Relaxed structures from a DFT study of the aqueous cleavage of the Si-F bond of Si(OH)2F-F by water (helped by HF); 3 further explicit waters

They can include metastable forms and fragments. Learned potentials proposed many of the starting structures.

The reactants' complex (3 F, 11 H, 6 O and 1 Si atoms, singlet), relaxed in B3LYP-D4 in a continuum of water:
21
pbc="F F F"
O 0.282 0.047 1.796
Si 1.809 -0.299 1.444
O 2.364 0.154 0.01
F 2.809 0.347 2.515
F 1.953 -1.881 1.657
O 1.162 -0.629 -2.238
F -1.89 1.895 -1.183
O -0.722 2.349 1.196
O -1.787 -1.553 0.812
O -1.507 -0.41 -1.6
H -0.114 0.96 1.582
H 1.92 -0.131 -0.837
H 1.391 -0.069 -2.999
H 1.433 -1.526 -2.494
H -1.718 0.859 -1.376
H -1.397 2.636 1.831
H -1.197 2.241 0.337
H -1.547 -2.491 0.858
H -1.064 -1.079 1.278
H -0.559 -0.525 -1.853
H -1.621 -0.896 -0.735

The products' complex (3 F, 11 H, 6 O and 1 Si atoms, singlet), relaxed in B3LYP-D4 in a continuum of water:
21
pbc="F F F"
O -1.582 1.524 -0.122
Si -1.147 1.408 1.424
O 0.492 1.412 1.51
F -1.697 2.753 2.107
F -1.035 -2.258 1.764
O 0.043 -2.055 -0.346
F -1.155 -0.267 -2.032
O -1.816 0.216 2.287
O 1.98 -0.129 -0.248
O 0.989 0.504 -2.608
H -1.448 0.81 -0.791
H 0.912 1.347 2.383
H -0.555 -2.176 0.823
H 0.844 -1.481 -0.245
H -0.532 -1.546 -0.961
H 1.51 0.299 -1.773
H -1.545 -0.722 2.132
H 1.57 0.481 0.409
H 2.92 -0.198 -0.018
H 1.388 -0.018 -3.324
H -0.136 0.097 -2.37

An intermediate (3 F, 11 H, 6 O and 1 Si atoms, singlet), relaxed in B3LYP-D4 in a continuum of water:
21
pbc="F F F"
O 1.474 -1.506 -0.537
Si 0.376 -1.15 -1.751
O -0.062 0.417 -2.148
F -0.362 -2.388 -2.531
F -0.868 -1.171 -0.586
O -0.578 1.224 1.921
F 1.608 -1.152 -2.931
O -0.66 2.366 -0.357
O 1.468 -0.3 1.901
O -2.449 -0.508 1.513
H 2.387 -1.601 -0.849
H 0.468 0.801 -2.863
H -1.993 -0.906 0.742
H -2.518 -1.218 2.17
H 2.311 0.173 1.978
H 0.007 3.06 -0.472
H -0.584 1.728 1.017
H 1.491 -0.747 1.015
H -0.44 1.668 -1.028
H -1.354 0.563 1.867
H 0.278 0.645 1.93

An intermediate (3 F, 11 H, 6 O and 1 Si atoms, singlet), relaxed in B3LYP-D4 in a continuum of water:
21
pbc="F F F"
O -1.326 -2.45 -0.766
Si -1.689 -0.841 -0.643
O -0.811 0.325 -1.452
F -2.757 -0.304 0.469
F -2.892 -0.896 -1.827
O 0.972 2.03 -0.365
F 3.067 0.889 -0.405
O -0.439 -0.791 0.721
O -0.188 1.494 2.089
O 1.991 -1.529 0.208
H -1.806 -2.917 -1.465
H -1.196 0.613 -2.294
H 0.33 1.434 -0.835
H 0.646 2.019 0.564
H 2.154 1.41 -0.386
H -0.377 0.044 1.264
H 0.509 -1.094 0.506
H 0.319 1.442 2.915
H -1.015 1.949 2.32
H 2.034 -2.114 -0.564
H 2.475 -0.713 -0.055

An intermediate (3 F, 11 H, 6 O and 1 Si atoms, singlet), relaxed in B3LYP-D4 in a continuum of water:
21
pbc="F F F"
O 0.574 -0.741 1.423
Si -0.995 -1.134 0.918
O -2.265 -1.086 1.996
F -1.258 0.516 0.564
F -0.694 -2.796 1.253
O 0.112 2.857 0.55
F 2.041 0.528 -2.084
O -1.241 -1.477 -0.713
O 1.978 1.122 0.406
O -0.218 0.057 -2.601
H 1.099 -1.5 1.719
H -2.433 -1.93 2.438
H 0.072 3.358 1.38
H -0.559 2.145 0.638
H 2.066 0.903 -0.574
H 1.012 0.295 -2.337
H -1.153 -2.416 -0.937
H 1.329 1.918 0.47
H 1.453 0.34 0.832
H -0.295 -0.422 -3.443
H -0.623 -0.537 -1.898
